Relaxed crystal structures

AgCrP2S6 (P2/c), relaxed in PBE:
{"group": "P2/c", "cell": {"a": 7.769, "b": 10.725, "c": 5.907, "beta": 104.09}, "sites": [["Ag", "2e", 0, 0.0604, 0.25], ["Cr", "2e", 0, 0.424, 0.25], ["P", "4g", 0.1472, 0.2548, 0.7898], ["S", "4g", 0.1963, 0.4239, 0.9832], ["S", "4g", 0.2049, 0.2722, 0.4714], ["S", "4g", 0.2497, 0.1055, 0.9708]]}

NaCrP2S6 (P2/c), relaxed in PBE:
{"group": "P2/c", "cell": {"a": 7.78, "b": 11.098, "c": 5.936, "beta": 104.32}, "sites": [["Na", "2e", 0, 0.0799, 0.25], ["Cr", "2e", 0, 0.4273, 0.25], ["P", "4g", 0.1465, 0.2617, 0.7905], ["S", "4g", 0.1955, 0.4254, 0.985], ["S", "4g", 0.2073, 0.2836, 0.4761], ["S", "4g", 0.2511, 0.1163, 0.9632]]}

CrSiS3 (R-3), relaxed in PBE:
{"group": "R-3", "cell": {"a": 5.896, "c": 21.931}, "sites": [["Cr", "6c", 0, 0, 0.3334], ["Si", "6c", 0, 0, 0.0505], ["S", "18f", 0.3576, 0.0002, 0.0711]]}

LiCrP2S6 (P2/c), relaxed in PBE:
{"group": "P2/c", "cell": {"a": 7.76, "b": 10.489, "c": 5.884, "beta": 104.03}, "sites": [["Li", "2e", 0, 0.0781, 0.25], ["Cr", "2e", 0, 0.4218, 0.25], ["P", "4g", 0.1454, 0.2493, 0.7924], ["S", "4g", 0.1972, 0.423, 0.9843], ["S", "4g", 0.2057, 0.2661, 0.4731], ["S", "4g", 0.2365, 0.0956, 0.9773]]}

CrBS3 (R-3), relaxed in PBE:
{"group": "R-3", "cell": {"a": 5.638, "c": 21.553}, "sites": [["Cr", "6c", 0, 0, 0.3334], ["B", "6c", 0, 0, 0.0611], ["S", "18f", 0.3237, 0, 0.0675]]}

Cr2BPS6 (R3), relaxed in PBE:
{"group": "R3", "cell": {"a": 5.734, "c": 21.607}, "sites": [["Cr", "3a", 0, 0, 0.3333], ["Cr", "3a", 0, 0, 0.6666], ["P", "3a", 0, 0, 0.0421], ["B", "3a", 0, 0, -0.0455], ["S", "9b", 0.3443, 0, 0.0729], ["S", "9b", 0.6751, -0.0001, -0.0661]]}

Cr2BPS6 (P21/m), relaxed in PBE:
{"group": "P2_1/m", "cell": {"a": 5.734, "b": 9.917, "c": 7.552, "beta": 106.08}, "sites": [["Cr", "4f", 0.2468, 0.5835, 0.0005], ["P", "2e", 0.2974, 0.25, 0.1245], ["B", "2e", 0.2013, 0.25, 0.8635], ["S", "2e", 0.9843, 0.25, 0.2147], ["S", "4f", 0.5006, 0.4243, 0.2146], ["S", "2e", 0.502, 0.25, 0.801], ["S", "4f", 0.015, 0.4112, 0.8015]]}

CrSbS3 (Pnma), relaxed in PBE:
{"group": "Pnma", "cell": {"a": 8.66, "b": 3.651, "c": 13.103}, "sites": [["Cr", "4c", 0.147, 0.25, 0.0431], ["Sb", "4c", 0.0241, 0.25, 0.6571], ["S", "4c", 0.1773, 0.25, 0.4888], ["S", "4c", 0.2847, 0.25, 0.2045], ["S", "4c", 0.0028, 0.25, 0.8908]]}

CrPS4 (C2/m), relaxed in PBE:
{"group": "C2/m", "cell": {"a": 10.898, "b": 7.347, "c": 7.341, "beta": 89.19}, "sites": [["Cr", "4g", 0, 0.2452, 0], ["P", "4i", 0.2047, 0, 0.1401], ["S", "4i", 0.1266, 0, 0.8797], ["S", "4i", 0.3977, 0, 0.1598], ["S", "8j", 0.1368, 0.2329, 0.2521]]}
